Relaxed surfaces of Cs3Bi2I6Cl3 (P-3m1)

Miller indices refer to the conventional cell with roughly a = 8.4 Å, c = 10.4 Å. A slab's termination, or an adsorbate's site, needn't be the most stable one. Unless it was free, the lattice is the bulk crystal's, which may come from another functional.

A (0001) slab (4 Bi, 6 Cl, 6 Cs and 12 I atoms), relaxed in r2SCAN+rVV10 with the first 10 atoms held:
28
Lattice="8.231 0 0 -4.1155 7.1282 0 0 0 32.8813" pbc="T T F"
Bi 4.115 2.376 13.107
Cs 0 4.752 14.6
I 2.012 1.162 14.75
I 6.219 1.162 14.75
I 4.115 4.805 14.75
I 0 2.323 18.131
I -2.104 5.967 18.131
I 2.104 5.967 18.131
Cs 4.115 2.376 18.282
Bi 0 4.752 19.774
I 0 2.3 8.159
I -2.124 5.978 8.159
I 2.124 5.978 8.159
Cs 4.115 2.376 8.721
Bi 0 4.752 9.746
Cs 0 0 11.465
Cl -2.05 3.569 11.471
Cl 2.05 3.569 11.471
Cl 0 7.119 11.471
Cs 0 0 21.416
Cl 4.115 0.01 21.411
Cl 2.066 3.559 21.411
Cl 6.165 3.559 21.411
Bi 4.115 2.376 23.136
Cs 0 4.752 24.161
I 1.992 1.15 24.722
I 6.239 1.15 24.722
I 4.115 4.829 24.722

A (10-12) slab (6 Bi, 9 Cl, 9 Cs and 18 I atoms), relaxed in r2SCAN+rVV10:
42
Lattice="8.231 0 0 0 17.3802 0 0 0 28.6115" pbc="T T F"
I 2.135 8.619 8.242
I 6.079 8.945 8.304
Cl 2.615 14.195 8.757
I 8.209 17.189 9.67
Bi 0.291 14.277 10.071
Bi 0.007 8.626 10.213
I 8.089 5.691 10.269
Cs 3.89 11.36 10.439
Cs 3.987 17.1 10.353
Cs 4.117 6.123 10.685
Cl 0.369 11.448 10.686
I 6.049 14.275 11.921
I 6.143 2.719 12.063
I 1.966 2.851 12.142
Cl 2.06 8.435 12.42
Cl 6.167 8.614 12.434
I 1.856 14.56 12.434
Bi 4.089 2.775 14.2
Cs 8.052 11.346 14.194
Cl 4.286 5.686 14.306
Cs 8.1 5.686 14.306
I 4.036 11.535 14.269
I 4.036 17.217 14.342
Cs 8.052 0.026 14.418
Bi 4.089 8.597 14.412
Cl 6.167 2.758 16.177
Cl 2.06 2.937 16.191
I 1.856 14.192 16.178
I 1.966 8.521 16.469
I 6.143 8.653 16.549
I 6.049 14.477 16.691
Cs 4.117 5.249 17.927
Cl 0.369 17.305 17.925
Cs 3.89 0.012 18.173
I 8.089 5.681 18.342
Cs 3.987 11.652 18.259
Bi 0.007 2.746 18.399
Bi 0.291 14.475 18.54
I 8.209 11.563 18.941
Cl 2.615 14.558 19.855
I 6.079 2.427 20.308
I 2.135 2.753 20.369

A (10-13) slab (8 Bi, 12 Cl, 12 Cs and 24 I atoms), relaxed in r2SCAN+rVV10 with the first 36 atoms held:
56
Lattice="8.231 0 0 4.1155 23.5824 0 0 0 33.3691" pbc="T T F"
I 4.115 15.569 12.731
Cs 8.231 15.68 12.845
Bi 4.115 18.464 13.197
Cl 4.115 21.309 13.68
Cs 8.231 21.309 13.68
Bi 8.231 0.571 14.163
I 6.127 12.409 14.2
I 10.335 12.409 14.2
Cs 4.115 3.355 14.514
I 8.231 3.467 14.629
Cl 6.173 18.077 15.182
Cl 10.289 18.077 15.182
I 8.231 9.105 15.736
Cs 4.115 9.216 15.85
I 2.104 0.163 16.165
I 6.127 0.163 16.165
Bi 8.231 12 16.202
Cs 4.115 14.845 16.685
Cl 8.231 14.845 16.685
I 2.012 5.945 17.205
I 6.219 5.945 17.205
Bi 8.231 17.69 17.167
Cs 4.115 20.474 17.519
I 8.231 20.585 17.633
Cl 2.058 11.613 18.187
Cl 6.173 11.613 18.187
I 4.115 2.641 18.74
Cs 8.231 2.753 18.855
Bi 4.115 5.536 19.206
I 6.127 17.281 19.169
I 10.335 17.281 19.169
Cl 4.115 8.381 19.689
Cs 8.231 8.381 19.689
Bi 4.115 11.226 20.172
Cs 8.231 14.01 20.524
I 4.115 14.121 20.638
I 1.981 1.83 8.163
I 6.25 1.83 8.163
I 8.231 22.028 9.701
Bi 4.115 1.426 10.101
Cs 4.115 22.246 10.08
Cs 8.231 3.64 10.823
Cl 4.115 3.986 11.163
I 6.231 18.893 11.213
I 10.231 18.893 11.213
Cl 2.006 0.891 12.197
Cl 6.225 0.891 12.197
Cl 1.944 5.367 21.058
Cl 6.287 5.367 21.058
I 2.001 10.796 22.17
I 6.23 10.796 22.17
Cs 4.115 7.315 23.171
Bi 8.231 4.882 23.331
I 8.231 7.709 23.727
I 2.162 4.329 25.131
I 6.069 4.329 25.131

A (01-12) slab (6 Bi, 9 Cl, 9 Cs and 18 I atoms), relaxed in r2SCAN+rVV10 with the first 20 atoms held:
42
Lattice="8.231 0 0 0 17.3802 0 0 0 31.3352" pbc="T T F"
I 2.012 16.457 12.907
I 6.219 16.457 12.907
Cl 0 5.847 13.629
Cs 4.115 5.847 13.629
I 2.012 12.618 14.351
I 6.219 12.618 14.351
Cs 0 2.108 14.837
I 4.115 2.065 14.991
Bi 4.115 10.682 15.004
Cl 2.058 8.771 15.668
Cl 6.173 8.771 15.668
Bi 0 6.86 16.331
I 0 15.476 16.344
Cs 4.115 15.433 16.498
I 2.104 4.924 16.984
I 6.127 4.924 16.984
Cs 0 11.694 17.706
Cl 4.115 11.694 17.706
I 2.104 1.084 18.428
I 6.127 1.084 18.428
I 0 3.799 8.113
Cs 4.115 3.878 8.899
Cl 4.115 0.545 9.491
Cs 0 0.506 10.016
I 2.096 6.918 10.259
I 6.135 6.918 10.259
Bi 0 4.973 10.898
Cl 2.008 3.048 11.672
Cl 6.223 3.048 11.672
Bi 4.115 0.985 12.211
I 4.115 9.627 12.266
Cs 0 9.458 12.784
Cs 4.115 8.13 18.615
I 0 7.958 19.043
Bi 0 16.582 18.964
Cl 1.978 14.359 19.482
Cl 6.253 14.359 19.482
Bi 4.115 12.688 20.429
I 2.051 10.681 21.111
I 6.18 10.681 21.111
Cs 0 13.651 22.306
I 4.115 14.044 23.06

A (10-11) slab (4 Bi, 6 Cl, 6 Cs and 12 I atoms), relaxed in r2SCAN+rVV10:
28
Lattice="8.231 0 0 4.1155 12.2325 0 0 0 27.9658" pbc="T T F"
I 8.221 1.032 8.687
Cl 6.749 10.117 8.799
Cs 3.961 1.204 9.394
I 6.137 4.547 10.041
Bi 4.407 10.634 9.977
I 1.905 4.772 10.147
Cs 7.999 7.895 11.311
Cl 4.441 8.08 11.417
I 10.146 11.18 11.709
Bi 4.101 5.335 12.019
I 5.949 11.626 12.156
I 3.994 2.575 13.114
Cs 8.023 2.743 13.152
Cl 6.253 5.835 13.961
Cl 2.137 6.169 14.005
Cs 3.907 9.261 14.814
I 8.11 9.428 14.852
I 1.833 0.377 15.81
Bi 8.217 6.669 15.946
I 6.031 0.824 16.257
Cl 8.557 3.923 16.548
Cs 3.883 4.108 16.655
I 6.02 7.232 17.819
I 10.252 7.457 17.925
Bi 8.523 1.37 17.989
Cs 8.077 10.799 18.572
Cl 2.634 1.886 19.167
I 4.106 10.972 19.279

A (10-10) slab (4 Bi, 6 Cl, 6 Cs and 12 I atoms), relaxed in r2SCAN+rVV10 with the first 9 atoms held:
28
Lattice="8.231 0 0 0 9.941 0 0 0 29.4749" pbc="T T F"
Bi 0 1.637 12.942
Cs 0 6.811 12.942
I 4.115 6.661 12.995
I 2.104 3.28 14.157
I 6.127 3.28 14.157
Cl 0 0 15.318
Cs 4.115 0 15.318
I 2.104 6.661 16.48
I 6.127 6.661 16.48
Cl 4.115 0.452 8.676
Cs 0 9.868 8.811
I 2.03 6.681 9.231
I 6.201 6.681 9.231
I 0 3.326 10.471
Bi 4.115 8.36 10.479
Cs 4.115 3.317 10.751
Cl 1.99 9.857 11.826
Cl 6.241 9.857 11.826
I 4.115 3.305 17.594
Cs 0 3.063 17.682
Bi 0 8.347 17.73
Cl 2.158 0.096 18.573
Cl 6.073 0.096 18.573
Cs 4.115 6.696 19.778
Bi 4.115 1.784 19.999
I 0 6.913 20.292
I 2.005 3.385 21.183
I 6.226 3.385 21.183

A (20-21) slab (8 Bi, 12 Cl, 12 Cs and 24 I atoms), relaxed in r2SCAN+rVV10 with the first 16 atoms held:
56
Lattice="8.231 0 0 4.1155 21.1212 0 0 0 29.9243" pbc="T T F"
Bi 8.231 9.295 13.278
Bi 4.115 16.372 13.291
I 2.104 3.472 14.949
I 6.127 3.472 14.949
Cs 4.115 20.86 14.9
I 8.231 21.019 14.901
Cs 4.115 6.952 14.962
Cl 8.231 6.952 14.962
I 2.104 10.432 14.976
I 6.127 10.432 14.976
I 4.115 14.006 15.023
Cs 8.231 14.166 15.024
Cl 6.173 17.513 14.962
Cl 10.289 17.513 14.962
Bi 8.231 4.609 16.646
Bi 8.231 18.653 16.633
I 8.198 2.042 7.974
I 2.053 5.766 8.203
I 6.244 5.968 8.159
Cs 4.228 2.333 8.573
Cs 8.461 9.05 8.778
Cl 3.797 9.574 8.834
Cl 9.669 20.132 8.876
Bi 4.113 7.074 9.876
Bi 12.018 20.932 9.895
I 2.181 0.767 11.38
I 8.235 11.684 11.495
Cl 6.222 8.135 11.596
I 10.282 15.161 11.575
I 6.254 15.33 11.552
I 4.156 4.659 11.698
Cs 8.319 4.814 11.678
Cl 1.994 7.983 11.715
Cs 4.13 11.585 11.737
I 6.375 1.339 11.751
Cs 8.437 18.639 11.857
Cl 3.786 18.864 11.931
Cs 4.106 2.278 18.043
Cl 6.066 5.96 18.029
Cl 7.893 16.151 17.969
Cs 4.326 16.42 18.049
Cl 2.171 5.887 18.075
Cs 8.264 8.873 18.171
I 4.029 9.32 18.193
I 6.457 12.48 18.232
I 6.158 19.894 18.324
I 10.363 19.721 18.363
I 8.191 2.349 18.528
I 10.472 13.176 18.582
Bi 4.123 7.07 19.936
Bi 7.934 14.117 20.047
Cl 5.575 14.935 21.01
I 6.269 8.211 21.541
Cs 4.227 11.67 21.458
I 2.035 8.168 21.637
I 8.262 12.034 22.106

A (10-13) slab (8 Bi, 12 Cl, 12 Cs and 24 I atoms), relaxed in r2SCAN+rVV10 with the first 26 atoms held:
56
Lattice="8.231 0 0 4.1155 23.5824 0 0 0 30.3642" pbc="T T F"
I 4.115 15.569 12.731
Cs 8.231 15.68 12.845
I 2.012 6.627 13.16
I 6.219 6.627 13.16
Bi 4.115 18.464 13.197
Cl 4.115 21.309 13.68
Cs 8.231 21.309 13.68
Bi 8.231 0.571 14.163
I 6.127 12.409 14.2
I 10.335 12.409 14.2
Cs 4.115 3.355 14.514
I 8.231 3.467 14.629
Cl 6.173 18.077 15.182
Cl 10.289 18.077 15.182
I 8.231 9.105 15.736
Cs 4.115 9.216 15.85
I 2.104 0.163 16.165
I 6.127 0.163 16.165
Bi 8.231 12 16.202
Cs 4.115 14.845 16.685
Cl 8.231 14.845 16.685
I 2.012 5.945 17.205
I 6.219 5.945 17.205
Bi 8.231 17.69 17.167
Cs 4.115 20.474 17.519
I 8.231 20.585 17.633
I 1.984 1.723 8.133
I 6.291 1.924 8.238
Cl 1.726 7.124 9.539
I 8.301 22.014 9.655
Bi 4.115 1.336 10.061
Cs 4.117 22.317 10.129
Cs 8.446 4.009 10.78
Cl 3.888 4.072 11.011
Bi 3.899 6.934 11.062
I 6.231 18.904 11.205
I 10.228 18.88 11.209
I 4.12 9.886 11.359
Cs 8.283 9.635 11.84
Cl 2.037 0.873 12.192
Cl 6.175 0.924 12.221
Cl 6.175 11.648 18.143
Cl 10.268 11.698 18.172
Cs 8.283 2.937 18.524
I 4.12 2.686 19.005
I 10.346 17.25 19.159
I 6.112 17.274 19.155
Bi 3.899 5.637 19.302
Cl 3.888 8.5 19.353
Cs 8.446 8.562 19.584
Cs 8.233 13.837 20.235
Bi 4.115 11.236 20.303
I 4.186 14.14 20.709
Cl 1.726 5.447 20.825
I 6.291 10.647 22.126
I 1.984 10.849 22.231

A (10-10) slab (8 Bi, 12 Cl, 12 Cs and 24 I atoms), relaxed in r2SCAN+rVV10 with the first 24 atoms held:
56
Lattice="8.231 0 0 0 19.882 0 0 0 30.6365" pbc="T T F"
Bi 0 1.637 12.942
Cs 0 6.811 12.942
Bi 0 11.578 12.942
Cs 0 16.752 12.942
I 4.115 6.661 12.995
I 4.115 16.602 12.995
I 2.104 3.28 14.157
I 6.127 3.28 14.157
I 2.104 13.221 14.157
I 6.127 13.221 14.157
Cl 0 0 15.318
Cs 4.115 0 15.318
Cl 0 9.941 15.318
Cs 4.115 9.941 15.318
I 2.104 6.661 16.48
I 6.127 6.661 16.48
I 2.104 16.602 16.48
I 6.127 16.602 16.48
I 4.115 3.28 17.641
I 4.115 13.221 17.641
Cs 0 3.13 17.694
Bi 0 8.304 17.694
Cs 0 13.071 17.694
Bi 0 18.245 17.694
Cl 4.115 0.411 8.642
Cs 0 19.782 8.787
I 2.026 16.594 9.265
I 6.205 16.594 9.265
I 2.01 6.677 9.385
I 6.221 6.677 9.385
I 0 13.109 10.417
I 0 3.294 10.459
Bi 4.115 18.286 10.474
Bi 4.115 8.253 10.631
Cs 4.115 3.246 10.707
Cs 4.115 13.341 10.875
Cl 1.99 19.814 11.818
Cl 6.241 19.814 11.818
Cl 2.15 9.856 12.073
Cl 6.08 9.856 12.073
Cl 2.15 0.085 18.564
Cl 6.08 0.085 18.564
Cl 1.99 10.009 18.818
Cl 6.241 10.009 18.818
Cs 4.115 16.482 19.761
Cs 4.115 6.695 19.929
Bi 4.115 1.688 20.006
I 0 6.647 20.177
Bi 4.115 11.537 20.162
I 0 16.714 20.22
I 2.01 3.264 21.251
I 6.221 3.264 21.251
I 2.026 13.229 21.372
I 6.205 13.229 21.372
Cs 0 10.041 21.85
Cl 4.115 9.529 21.994

A (01-12) slab (6 Bi, 9 Cl, 9 Cs and 18 I atoms), relaxed in r2SCAN+rVV10 with the first 16 atoms held:
42
Lattice="8.231 0 0 0 17.3802 0 0 0 28.6115" pbc="T T F"
Cl 2.058 8.771 12.267
Cl 6.173 8.771 12.267
Bi 0 6.86 12.931
I 0 15.476 12.944
Cs 4.115 15.433 13.098
I 2.104 4.924 13.584
I 6.127 4.924 13.584
Cs 0 11.694 14.306
Cl 4.115 11.694 14.306
I 2.104 1.084 15.028
I 6.127 1.084 15.028
Cs 4.115 7.955 15.514
I 0 7.912 15.668
Bi 0 16.529 15.681
Cl 2.058 14.618 16.344
Cl 6.173 14.618 16.344
Bi 4.061 1.175 8.834
Cl 2.251 3.228 8.795
I 4.101 9.487 8.819
I 6.682 17.142 8.784
Cs 8.195 9.534 9.488
I 2.395 16.357 9.55
Cl 0.076 6.165 10.266
Cs 3.822 5.923 10.408
I 1.95 12.574 10.948
I 6.17 12.675 10.881
I 4.523 1.967 11.543
Cs 0.288 2.052 11.462
Bi 4.116 10.709 11.548
Cs 0.288 3.956 17.15
I 4.523 4.041 17.068
Bi 4.116 12.68 17.064
I 6.17 10.714 17.731
I 1.95 10.815 17.664
Cs 3.822 0.085 18.204
Cl 0.076 17.224 18.346
I 2.395 7.031 19.061
Cs 8.195 13.854 19.124
Cl 2.251 2.78 19.816
Bi 4.061 4.834 19.777
I 6.682 6.246 19.828
I 4.101 13.902 19.793

A (0001) slab (6 Bi, 9 Cl, 9 Cs and 18 I atoms), relaxed in r2SCAN+rVV10 with the first 14 atoms held:
42
Lattice="8.231 0 0 -4.1155 7.1282 0 0 0 42.8223" pbc="T T F"
I 0 2.323 18.131
I -2.104 5.967 18.131
I 2.104 5.967 18.131
Cs 4.115 2.376 18.282
Bi 0 4.752 19.774
Cs 0 0 21.411
Cl 4.115 0 21.411
Cl -2.058 3.564 21.411
Cl 2.058 3.564 21.411
Bi 4.115 2.376 23.048
Cs 0 4.752 24.541
I 2.012 1.162 24.691
I 6.219 1.162 24.691
I 4.115 4.805 24.691
I 0 2.298 8.168
I -2.126 5.979 8.168
I 2.126 5.979 8.168
Cs 4.115 2.376 8.719
Bi 0 4.752 9.751
Cs 0 0 11.46
Cl -2.05 3.568 11.473
Cl 2.05 3.568 11.473
Cl 0 7.12 11.473
Bi 4.115 2.376 13.112
Cs 0 4.752 14.571
I 2.014 1.163 14.754
I 6.217 1.163 14.754
I 4.115 4.802 14.754
I 0 2.326 28.068
I -2.101 5.965 28.068
I 2.101 5.965 28.068
Cs 4.115 2.376 28.251
Bi 0 4.752 29.71
Cl 4.115 0.009 31.35
Cl 2.065 3.56 31.35
Cl 6.166 3.56 31.35
Cs 0 0 31.362
Bi 4.115 2.376 33.071
Cs 0 4.752 34.103
I 1.99 1.149 34.655
I 6.241 1.149 34.655
I 4.115 4.831 34.655
